Relaxed crystal structures

YZr2VO8 (I-42m), relaxed in r2SCAN:
{"group": "I-42m", "cell": {"a": 5.072, "c": 10.919}, "sites": [["Y", "2a", 0, 0, 0], ["Zr", "4d", 0, 0.5, 0.25], ["V", "2b", 0, 0, 0.5], ["O", "8i", 0.2016, 0.2016, 0.1672], ["O", "8i", 0.2015, 0.2015, 0.4132]]}

LaZr2VO8 (I-42m), relaxed in r2SCAN:
{"group": "I-42m", "cell": {"a": 5.145, "c": 11.401}, "sites": [["La", "2a", 0, 0, 0], ["Zr", "4d", 0, 0.5, 0.25], ["V", "2b", 0, 0, 0.5], ["O", "8i", 0.2052, 0.2052, 0.1745], ["O", "8i", 0.1943, 0.1943, 0.4134]]}

LaTh2NbO8 (I-42m), relaxed in r2SCAN:
{"group": "I-42m", "cell": {"a": 5.558, "c": 11.373}, "sites": [["La", "2a", 0, 0, 0], ["Th", "4d", 0, 0.5, 0.25], ["Nb", "2b", 0, 0, 0.5], ["O", "8i", 0.2105, 0.2105, 0.1537], ["O", "8i", 0.1978, 0.1978, 0.4058]]}

BiTh2TaO8 (I-42m), relaxed in r2SCAN:
{"group": "I-42m", "cell": {"a": 5.545, "c": 11.163}, "sites": [["Bi", "2a", 0, 0, 0], ["Th", "4d", 0, 0.5, 0.25], ["Ta", "2b", 0, 0, 0.5], ["O", "8i", 0.2102, 0.2102, 0.149], ["O", "8i", 0.1974, 0.1974, 0.4027]]}

AcTh2NbO8 (I-42m), relaxed in r2SCAN:
{"group": "I-42m", "cell": {"a": 5.606, "c": 11.603}, "sites": [["Ac", "2a", 0, 0, 0], ["Th", "4d", 0, 0.5, 0.25], ["Nb", "2b", 0, 0, 0.5], ["O", "8i", 0.213, 0.213, 0.1589], ["O", "8i", 0.1958, 0.1958, 0.4078]]}

CaZr2WO8 (I-42m), relaxed in r2SCAN:
{"group": "I-42m", "cell": {"a": 5.125, "c": 10.998}, "sites": [["Ca", "2a", 0, 0, 0], ["Zr", "4d", 0, 0.5, 0.25], ["W", "2b", 0, 0, 0.5], ["O", "8i", 0.2188, 0.2188, 0.1664], ["O", "8i", 0.207, 0.207, 0.4103]]}

YZr2VO8 (P2/c), relaxed in r2SCAN:
{"group": "P112/b", "cell": {"a": 5.076, "b": 5.113, "c": 10.789, "gamma": 87.88}, "sites": [["V", "2e", 0, 0.25, 0.1265], ["Y", "2f", 0.5, 0.75, 0.1294], ["Zr", "2e", 0, 0.75, 0.3753], ["Zr", "2f", 0.5, 0.25, 0.3856], ["O", "4g", 0.2413, 0.3991, 0.0431], ["O", "4g", 0.1746, 0.023, 0.2174], ["O", "4g", 0.3085, 0.5392, 0.2916], ["O", "4g", 0.242, 0.0056, 0.4683]]}

YZr2VO8 (I-4), relaxed in r2SCAN:
{"group": "I-4", "cell": {"a": 5.139, "c": 10.527}, "sites": [["Y", "2a", 0, 0, 0], ["Zr", "2b", 0, 0, 0.5], ["Zr", "2c", 0, 0.5, 0.25], ["V", "2d", 0, 0.5, 0.75], ["O", "8g", 0.1696, 0.2916, 0.4014], ["O", "8g", 0.1868, 0.7143, 0.8385]]}
